Relaxed surfaces of GaSc3O6 (Ia-3)

Miller indices refer to the conventional cell with roughly a = 9.7 Å. A slab's termination, or an adsorbate's site, needn't be the most stable one. Unless it was free, the lattice is the bulk crystal's, which may come from another functional.

A (111) slab (16 Ga, 96 O and 48 Sc atoms), relaxed in r2SCAN+rVV10:
160
Lattice="13.6863 0 0 6.8432 11.8527 0 0 0 25.2563" pbc="T T F"
O 13.673 1.813 7.464
O 18.966 10.935 7.464
O 8.419 10.958 7.464
O 3.467 1.799 7.774
O 10.395 2.104 7.774
O 6.667 7.951 7.774
O 6.621 1.997 7.868
O 8.646 4.735 7.868
O 5.262 5.12 7.868
O 11.642 4.768 8.026
O 17.422 7.698 8.026
O 11.995 11.239 8.026
Ga 0 0 8.128
Sc 8.546 2.708 8.217
Sc 4.915 3.098 8.217
Sc 7.068 6.047 8.217
Sc 10.621 0.143 8.342
Sc 1.656 2.583 8.342
Sc 8.252 9.127 8.342
Sc 12.177 2.803 8.518
Sc 18.857 9.144 8.518
Sc 10.025 11.759 8.518
Ga 6.702 0.215 8.601
Ga 10.149 5.697 8.601
Ga 3.678 5.941 8.601
Sc 13.307 5.755 8.776
Sc 15.735 8.647 8.776
Sc 12.017 9.303 8.776
O 15.112 6.676 8.859
O 11.912 7.28 8.859
O 14.035 9.75 8.859
O 8.566 0.605 8.955
O 3.084 4.132 8.955
O 8.88 7.116 8.955
O 13.961 3.83 9.255
O 10.022 9.7 9.255
O 17.076 10.176 9.255
O 1.538 0.923 9.438
O 12.118 0.87 9.438
O 6.874 10.059 9.438
O 5.324 3.019 10.22
O 8.41 3.102 10.22
O 6.795 5.732 10.22
O 6.516 0.098 10.533
O 10.344 5.594 10.533
O 3.67 6.161 10.533
O 11.839 3.265 10.693
O 18.625 8.62 10.693
O 10.595 11.82 10.693
O 13.344 5.887 10.796
O 15.602 8.613 10.796
O 12.113 9.205 10.796
Sc 8.302 1.128 11.026
Sc 3.669 4.1 11.026
Sc 8.559 6.626 11.026
Sc 15.345 6.569 11.015
Sc 11.703 7.131 11.015
Sc 14.011 10.005 11.015
Ga 13.639 3.898 11.226
Ga 6.843 3.951 11.24
Ga 10.243 9.945 11.226
Ga 17.177 9.863 11.226
Sc 1.964 0.815 11.423
Sc 11.999 1.293 11.423
Sc 6.567 9.745 11.423
Sc 5.09 1.294 11.469
Sc 10.02 3.761 11.469
Sc 5.419 6.797 11.469
O 13.961 1.992 11.695
O 8.431 10.619 11.695
O 18.667 11.094 11.695
O 15.474 4.615 11.758
O 9.946 7.998 11.758
O 15.639 11.093 11.758
O 9.987 1.732 12.029
O 3.35 2.337 12.029
O 7.192 7.783 12.029
O 6.879 2.202 12.22
O 5.31 4.794 12.22
O 8.34 4.857 12.22
O 12.19 6.996 13.036
O 15.219 7.059 13.036
O 13.65 9.651 13.036
O 13.337 4.07 13.228
O 17.18 9.515 13.228
O 10.542 10.12 13.228
O 4.89 0.76 13.499
O 10.583 3.855 13.499
O 5.056 7.238 13.499
O 1.862 0.758 13.562
O 12.098 1.233 13.562
O 6.569 9.861 13.562
Sc 13.962 2.108 13.834
Sc 15.11 5.055 13.787
Sc 10.509 8.092 13.787
Sc 8.531 10.56 13.834
Sc 15.44 10.558 13.787
Sc 18.566 11.038 13.834
Ga 10.287 1.908 14.03
Ga 3.352 1.99 14.03
Ga 13.686 7.902 14.016
Ga 6.89 7.955 14.03
Sc 6.519 1.848 14.241
Sc 8.827 4.721 14.241
Sc 11.97 5.227 14.23
Sc 5.184 5.284 14.241
Sc 16.861 7.753 14.23
Sc 12.228 10.725 14.23
O 8.417 2.647 14.46
O 4.928 3.24 14.46
O 7.185 5.965 14.46
O 9.935 0.033 14.563
O 1.904 3.233 14.563
O 8.691 8.587 14.563
O 16.86 5.692 14.724
O 10.186 6.259 14.724
O 14.014 11.755 14.724
O 13.734 6.12 15.037
O 12.119 8.751 15.037
O 15.205 8.834 15.037
O 13.656 1.794 15.818
O 18.991 10.929 15.818
O 8.412 10.982 15.818
O 3.454 1.677 16.002
O 10.507 2.153 16.002
O 6.569 8.023 16.002
O 11.65 4.737 16.301
O 17.446 7.721 16.301
O 11.963 11.248 16.301
O 6.494 2.103 16.397
O 8.618 4.573 16.397
O 5.417 5.177 16.397
Sc 8.512 2.549 16.481
Sc 4.795 3.206 16.481
Sc 7.222 6.097 16.481
Sc 10.504 0.094 16.738
Sc 1.673 2.709 16.738
Ga 16.851 5.912 16.655
Ga 10.38 6.156 16.655
Sc 8.353 9.05 16.738
Ga 13.827 11.638 16.655
Sc 12.277 2.726 16.915
Sc 18.873 9.27 16.915
Sc 9.908 11.71 16.915
Sc 13.461 5.806 17.039
Sc 15.614 8.755 17.039
Sc 11.984 9.145 17.039
Ga 0 0 17.128
O 8.535 0.614 17.231
O 3.107 4.155 17.231
O 8.888 7.084 17.231
O 15.267 6.733 17.389
O 11.883 7.117 17.389
O 13.908 9.855 17.389
O 13.862 3.902 17.483
O 10.134 9.749 17.483
O 17.062 10.054 17.483
O 1.563 0.918 17.792
O 12.11 0.895 17.792
O 6.856 10.04 17.792

A (332) slab (20 Ga, 120 O and 60 Sc atoms), relaxed in r2SCAN+rVV10 with the first 80 atoms held:
200
Lattice="13.6863 0 0 0 16.0487 0 0 0 25.7887" pbc="T T F"
Ga 0 2.188 10.869
Ga 6.843 2.188 10.869
O 0.323 6.096 10.989
O 10.588 14.199 11.026
Sc 3.161 2.077 11.104
Sc 1.45 15.43 11.149
O 8.67 2.955 11.29
Sc 5.132 15.652 11.542
Sc 11.976 15.652 11.542
O 4.925 11.083 11.577
O 12.091 11.589 11.577
Sc 8.814 15.208 11.62
O 7.112 0.344 11.661
O 12.129 3.184 11.696
O 1.503 3.277 11.679
O 6.789 8.134 11.652
O 1.864 11.13 11.658
Sc 0.26 12.512 11.665
O 3.691 8.586 11.764
O 10.21 0.719 11.939
O 10.319 8.035 11.862
Ga 3.422 12.401 11.9
Ga 10.265 12.401 11.9
O 3.153 0.167 12.037
O 0.054 0.62 12.149
O 5.34 5.477 12.122
O 8.401 5.57 12.105
O 13.417 8.409 12.139
Sc 6.583 12.29 12.136
O 4.979 13.673 12.142
Sc 11.715 9.594 12.181
O 8.438 13.214 12.223
O 1.918 13.719 12.224
Sc 1.711 9.15 12.259
Sc 8.554 9.15 12.259
O 11.86 5.799 12.511
Sc 3.682 6.676 12.696
Sc 5.393 9.372 12.652
O 6.52 2.658 12.812
O 9.941 10.603 12.775
Ga 0 6.565 12.932
Ga 6.843 6.565 12.932
O 3.745 2.527 13.089
O 7.167 10.473 13.052
Sc 8.294 3.758 13.212
Sc 10.004 6.454 13.168
O 1.827 7.332 13.353
Sc 5.132 3.98 13.605
Sc 11.976 3.98 13.605
O 11.768 15.46 13.64
O 5.248 15.966 13.641
Sc 7.104 0.841 13.728
Sc 1.971 3.536 13.683
O 0.269 4.721 13.725
O 8.347 7.654 13.743
O 13.632 12.511 13.715
O 8.707 15.507 13.722
O 5.286 7.561 13.759
O 10.534 12.963 13.827
O 3.476 12.412 13.925
Ga 3.422 0.729 13.964
Ga 10.265 0.729 13.964
O 3.367 5.096 14.002
O 9.996 4.544 14.1
Sc 13.426 0.618 14.199
O 11.822 2.001 14.206
O 6.897 4.997 14.212
O 1.558 9.947 14.168
O 12.183 9.854 14.185
O 6.574 12.786 14.203
Sc 4.872 13.971 14.244
O 1.595 1.542 14.287
O 8.761 2.047 14.287
Sc 1.711 13.527 14.322
Sc 8.554 13.527 14.322
O 5.016 10.176 14.574
Sc 12.236 13.749 14.715
Sc 10.525 11.053 14.76
O 3.098 14.98 14.838
O 13.363 7.035 14.875
O 11.786 3.914 7.18
O 0.062 1.657 7.422
O 4.832 2.404 7.533
Sc 13.668 3.551 7.597
O 6.826 15.489 7.557
O 10.361 15.456 7.842
O 3.439 15.896 7.8
O 1.923 4.306 7.928
O 13.386 15.26 7.929
Ga 3.674 3.743 8.009
Ga 10.219 3.685 8.002
O 8.469 4.217 7.959
O 5.072 4.959 8.015
O 5.245 12.833 8.007
O 8.4 12.823 8.006
Sc 1.479 0.266 8.145
Sc 11.945 0.634 8.052
Sc 6.573 3.552 8.086
Sc 8.538 0.321 8.253
Sc 5.321 0.616 8.421
O 11.87 12.991 8.479
Ga 6.822 13.82 8.513
O 10.129 1.88 8.574
Sc 3.744 14.049 8.679
O 6.634 9.958 8.838
Sc 10.009 13.761 8.919
O 7.164 1.73 8.951
O 3.683 9.783 9.045
Ga 13.524 13.771 8.976
Sc 8.206 11.195 9.194
O 1.735 14.544 9.286
Sc 5.141 11.267 9.367
O 8.682 6.825 9.5
O 5.26 7.34 9.513
O 0.308 11.92 9.516
O 13.567 3.76 9.598
O 11.699 6.797 9.616
Sc 7.086 8.181 9.604
Sc 11.898 11.331 9.57
O 5.218 14.937 9.642
O 8.395 14.976 9.638
Sc 2.046 10.821 9.654
O 10.47 4.27 9.838
Ga 3.612 8.144 9.921
O 3.349 12.388 9.896
O 12.237 1.055 10.034
O 1.538 1.21 9.976
O 3.534 3.769 9.964
O 6.603 4.107 10.044
Sc 4.94 5.392 10.025
Ga 10.196 7.887 9.968
O 11.866 9.344 9.991
O 9.977 11.844 10.032
Sc 1.718 4.745 10.116
Sc 8.528 4.882 10.11
O 1.459 8.851 10.081
O 8.863 9.335 10.133
O 6.843 12.338 10.097
Sc 13.36 7.911 10.168
O 5.013 1.473 10.469
Sc 10.508 2.287 10.628
Sc 12.203 5.047 10.568
O 3.07 6.322 10.564
O 13.339 14.28 10.854
Ga 0.055 10.891 15.051
Ga 6.843 10.907 15.084
O 0.312 14.875 15.07
O 10.607 6.811 15.234
Sc 3.222 10.796 15.319
Sc 1.5 8.15 15.387
O 8.71 11.698 15.431
Sc 12.013 8.423 15.594
Sc 0.34 5.222 15.691
Sc 8.754 7.982 15.73
Sc 5.171 8.327 15.668
O 6.792 0.911 15.762
O 3.674 1.337 15.849
O 4.813 3.897 15.765
O 12.259 4.253 15.771
O 7.082 9.052 15.844
O 1.44 12.092 15.835
O 1.726 3.729 15.852
Ga 9.998 5.094 15.932
Ga 3.551 5.37 15.893
O 10.231 9.346 15.941
O 12.123 11.959 15.921
O 10.305 0.767 15.99
O 3.267 8.837 15.958
Sc 11.642 2.349 16.206
O 8.438 14.3 16.195
O 5.339 14.371 16.239
Sc 1.708 1.788 16.293
Sc 6.632 5.07 16.257
O 2.002 6.309 16.28
O 0.009 9.367 16.292
O 13.335 1.176 16.355
O 5.058 6.404 16.427
Sc 8.517 1.945 16.469
O 8.427 6.044 16.473
Sc 5.448 2.065 16.675
O 11.899 14.662 16.663
O 9.972 3.436 16.774
O 6.516 11.6 16.832
Sc 3.701 15.524 16.923
O 7.062 3.283 17.013
Ga 0.142 15.275 16.952
O 3.633 11.478 17.188
Sc 9.84 15.215 17.205
Sc 8.208 12.633 17.312
O 1.746 0.053 17.386
Ga 6.754 15.464 17.352
Sc 5.173 12.858 17.582
Sc 11.995 12.933 17.643
Sc 2.052 12.582 17.697
O 8.37 0.368 17.842
O 5.242 0.467 17.896
O 0.209 13.621 17.998
O 10.092 13.251 18.082
O 3.386 13.891 18.081
O 6.868 13.807 18.321

A (110) slab (8 Ga, 48 O and 24 Sc atoms), relaxed in r2SCAN+rVV10 with the first 33 atoms held:
80
Lattice="8.3811 0 0 -2.7937 7.9018 0 0 0 27.4593" pbc="T T F"
O -0.409 2.184 11.141
Ga 4.191 0 11.195
Ga -1.397 3.951 11.195
O 5.997 5.718 11.249
O 6.186 0.124 11.518
Sc 1.609 1.825 11.455
O 3.731 1.954 11.464
Sc -1.184 6.764 12.645
O 5.997 3.02 12.698
O -0.409 4.788 12.753
O 3.731 5.182 12.79
Sc 7.197 1.288 12.906
Sc 1.609 5.239 12.906
O 0.849 7.221 13.022
O 0.849 0.734 13.113
O 1.856 3.185 13.059
Sc 3.978 3.114 13.166
O 6.186 6.144 14.347
O 3.642 7.849 14.293
Sc 6.772 4.101 14.356
O 3.392 1.633 14.562
Ga 1.397 1.975 14.617
Ga 4.191 5.926 14.617
O -0.599 2.317 14.671
O 4.739 4.004 14.94
O 2.195 5.708 14.886
Sc 1.609 7.751 14.877
Sc 7.197 0.837 16.067
O 1.945 3.217 16.12
O 0.937 0.765 16.174
O -0.849 4.632 16.211
Sc 3.978 2.663 16.327
Sc -1.609 6.613 16.327
O 0.849 3.834 7.449
O 3.437 2.137 7.559
Sc 3.892 0.202 7.68
O 5.908 5.347 7.68
O 2.447 6.408 7.663
O 1.945 0.081 8.031
Ga 1.398 2.027 7.973
Sc -1.119 3.802 8.035
Ga 4.208 5.938 8.039
O -0.522 1.796 8.11
Sc 1.623 4.842 9.05
O 4.791 7.204 9.341
O 4.725 0.671 9.395
O 3.688 4.729 9.419
Sc -1.61 6.635 9.382
Sc 4 2.692 9.478
O -0.405 4.93 9.576
Sc 6.808 1.178 9.72
O 1.885 2.804 9.673
O 6.017 3.124 9.657
O -0.621 7.775 10.837
O 1.833 5.966 10.897
Sc 3.97 6.101 10.997
O 5.18 0.956 16.491
O 4.642 6.654 16.479
O 0.414 7.068 16.517
Sc 1.172 5.09 16.558
O 7.47 2.04 17.705
O 5.026 3.825 17.728
Sc 1.211 2.135 17.782
O 2.363 6.156 17.995
Ga 4.187 0.039 18.106
O 3.202 1.767 18.084
Ga -1.386 3.954 18.085
O -1.826 5.91 18.297
O 0.6 4.095 18.419
Sc 4.388 5.782 18.403
O 5.247 0.897 19.412
Sc 4.517 2.829 19.425
O 0.903 1.212 19.573
Sc 7.174 1.305 19.594
Sc 1.595 5.303 19.619
O 0.422 6.927 19.712
O 4.777 7.144 19.831
Sc -1.566 7.214 19.795
O 6.495 3.254 19.87
O 3.388 4.463 19.856

A (111) slab (24 Ga, 144 O and 72 Sc atoms), relaxed in r2SCAN+rVV10 with the first 80 atoms held:
240
Lattice="13.6863 0 0 6.8432 11.8527 0 0 0 30.8437" pbc="T T F"
O 12.183 6.971 13.037
O 15.244 7.065 13.037
O 13.632 9.669 13.037
O 13.363 4.075 13.227
O 17.162 9.535 13.227
O 10.534 10.095 13.227
O 4.925 0.734 13.477
O 10.588 3.898 13.477
O 5.016 7.221 13.477
O 1.864 0.765 13.565
O 12.091 1.231 13.565
O 6.574 9.856 13.565
Sc 13.947 2.126 13.812
Sc 15.137 5.089 13.812
Sc 10.525 8.052 13.812
Sc 8.554 10.564 13.812
Sc 15.397 10.564 13.812
Sc 18.558 11.015 13.812
Ga 3.422 1.975 14.025
Ga 10.265 1.975 14.025
Ga 6.843 7.902 14.025
Ga 13.686 7.902 14.025
Sc 6.583 1.825 14.238
Sc 8.814 4.788 14.238
Sc 5.132 5.239 14.238
Sc 11.976 5.239 14.238
Sc 16.848 7.751 14.238
Sc 12.236 10.715 14.238
O 8.438 2.719 14.485
O 4.979 3.185 14.485
O 7.112 5.948 14.485
O 9.941 0.053 14.573
O 1.918 3.217 14.573
O 8.67 8.583 14.573
O 16.839 5.708 14.823
O 10.21 6.268 14.823
O 14.01 11.729 14.823
O 13.741 6.135 15.013
O 12.129 8.738 15.013
O 15.19 8.832 15.013
O 13.632 1.767 15.831
O 19.026 10.922 15.831
O 8.401 11.016 15.831
O 3.476 1.633 16.02
O 10.534 2.193 16.02
O 6.52 8.026 16.02
O 11.768 4.685 16.27
O 17.431 7.849 16.27
O 11.86 11.171 16.27
O 6.574 1.954 16.359
O 8.707 4.716 16.359
O 5.248 5.182 16.359
Sc 10.525 0.15 16.606
Sc 1.711 2.663 16.606
Sc 8.554 2.663 16.606
Sc 4.872 3.114 16.606
Sc 7.104 6.077 16.606
Sc 8.294 9.04 16.606
Ga 0 0 16.819
Ga 6.843 0 16.819
Ga 3.422 5.926 16.819
Ga 10.265 5.926 16.819
Sc 12.236 2.813 17.031
Sc 13.426 5.776 17.031
Sc 15.658 8.739 17.031
Sc 11.976 9.19 17.031
Sc 18.819 9.19 17.031
Sc 10.004 11.702 17.031
O 15.281 6.67 17.278
O 11.822 7.136 17.278
O 13.955 9.899 17.278
O 8.67 0.681 17.367
O 3.098 4.004 17.367
O 8.761 7.168 17.367
O 14.01 3.827 17.617
O 9.996 9.659 17.617
O 17.054 10.219 17.617
O 12.129 0.837 17.806
O 1.503 0.931 17.806
O 6.897 10.085 17.806
O 13.672 1.811 7.47
O 18.969 10.935 7.47
O 8.419 10.96 7.47
O 3.467 1.793 7.774
O 10.399 2.106 7.774
O 6.663 7.953 7.774
O 6.623 1.995 7.854
O 8.647 4.738 7.854
O 5.259 5.119 7.854
O 11.646 4.768 8.022
O 17.421 7.702 8.022
O 11.992 11.236 8.022
Ga 0 0 8.132
Sc 8.548 2.711 8.206
Sc 4.917 3.095 8.206
Sc 7.065 6.047 8.206
Sc 10.621 0.144 8.341
Sc 1.657 2.582 8.341
Sc 8.251 9.127 8.341
Sc 12.178 2.805 8.526
Sc 18.855 9.144 8.526
Sc 10.026 11.757 8.526
Ga 6.703 0.213 8.589
Ga 10.15 5.699 8.589
Ga 3.676 5.941 8.589
Sc 13.31 5.756 8.777
Sc 15.733 8.648 8.777
Sc 12.017 9.301 8.777
O 8.568 0.605 8.942
O 3.083 4.13 8.942
O 15.114 6.677 8.857
O 8.879 7.118 8.942
O 11.912 7.278 8.857
O 14.033 9.75 8.857
O 13.965 3.83 9.262
O 10.021 9.697 9.262
O 17.073 10.179 9.262
O 1.542 0.928 9.446
O 12.112 0.871 9.446
O 6.876 10.054 9.446
O 5.327 3.012 10.207
O 8.415 3.107 10.207
O 6.788 5.734 10.207
O 6.52 0.099 10.518
O 10.341 5.597 10.518
O 3.669 6.157 10.518
O 11.841 3.27 10.699
O 18.62 8.62 10.699
O 10.597 11.815 10.699
O 13.35 5.89 10.798
O 15.596 8.616 10.798
O 12.113 9.199 10.798
Sc 8.308 1.129 11.013
Sc 3.667 4.093 11.013
Sc 8.554 6.631 11.013
Sc 15.351 6.569 11.017
Sc 11.7 7.127 11.017
Sc 14.008 10.01 11.017
Ga 13.644 3.909 11.233
Ga 6.843 3.951 11.232
Ga 10.25 9.935 11.233
Ga 17.166 9.861 11.233
Sc 1.971 0.818 11.428
Sc 11.993 1.298 11.428
Sc 6.566 9.737 11.428
Sc 5.105 1.29 11.462
Sc 10.016 3.776 11.462
Sc 5.408 6.786 11.462
O 13.96 1.991 11.698
O 8.431 10.621 11.698
O 18.669 11.094 11.698
O 15.488 4.621 11.769
O 9.944 7.982 11.769
O 15.627 11.103 11.769
O 9.982 1.747 12.038
O 3.365 2.334 12.038
O 7.182 7.771 12.038
O 6.902 2.196 12.205
O 5.294 4.777 12.205
O 8.333 4.88 12.205
O 5.353 3.022 18.639
O 8.392 3.125 18.639
O 6.784 5.706 18.639
O 6.504 0.131 18.806
O 10.321 5.568 18.806
O 3.704 6.154 18.806
O 11.885 3.281 19.074
O 13.413 5.911 19.145
O 15.547 8.661 19.145
O 18.589 8.652 19.074
O 12.099 9.134 19.145
O 10.585 11.773 19.074
Sc 8.278 1.115 19.382
Sc 3.67 4.126 19.382
Sc 8.581 6.611 19.382
Sc 15.38 6.604 19.416
Sc 11.715 7.084 19.416
Sc 13.964 10.018 19.416
Ga 6.843 3.951 19.611
Ga 13.729 3.993 19.61
Ga 10.28 9.819 19.61
Ga 17.05 9.893 19.61
Sc 1.987 0.775 19.827
Sc 5.132 1.271 19.831
Sc 12.022 1.333 19.827
Sc 10.02 3.809 19.831
Sc 5.378 6.773 19.831
Sc 6.521 9.745 19.827
O 14.023 2.011 20.046
O 8.417 10.556 20.046
O 18.619 11.138 20.046
O 15.531 4.632 20.145
O 9.932 7.939 20.145
O 15.596 11.134 20.145
O 10.018 1.745 20.326
O 3.346 2.305 20.326
O 7.166 7.803 20.326
O 6.899 2.168 20.637
O 5.271 4.794 20.637
O 8.359 4.89 20.637
O 12.145 6.974 21.398
O 15.261 7.03 21.398
O 13.654 9.701 21.398
O 13.408 4.072 21.582
O 17.142 9.576 21.582
O 10.509 10.058 21.582
O 4.808 0.784 21.902
O 10.604 3.771 21.902
O 5.118 7.297 21.902
O 1.774 0.624 21.987
O 12.259 1.225 21.987
O 6.496 10.004 21.987
Sc 14.063 2.146 22.067
Sc 8.513 10.454 22.067
Sc 18.483 11.106 22.067
Ga 10.01 1.961 22.254
Ga 3.536 2.203 22.254
Sc 15.195 5.097 22.318
Ga 6.983 7.689 22.254
Sc 10.503 7.998 22.318
Sc 15.361 10.611 22.318
Sc 12.029 5.319 22.502
Sc 16.751 7.758 22.502
Sc 12.278 10.628 22.502
Sc 6.622 1.855 22.637
Sc 8.769 4.807 22.637
Sc 5.139 5.191 22.637
Ga 13.686 7.902 22.712
O 9.952 0.2 22.821
O 2.04 3.134 22.821
O 8.537 8.519 22.821
O 8.427 2.783 22.99
O 5.039 3.164 22.99
O 7.063 5.907 22.99
O 16.973 5.796 23.07
O 10.219 6.108 23.07
O 13.867 11.801 23.07
O 13.701 6.091 23.374
O 12.111 8.795 23.374
O 15.247 8.82 23.374
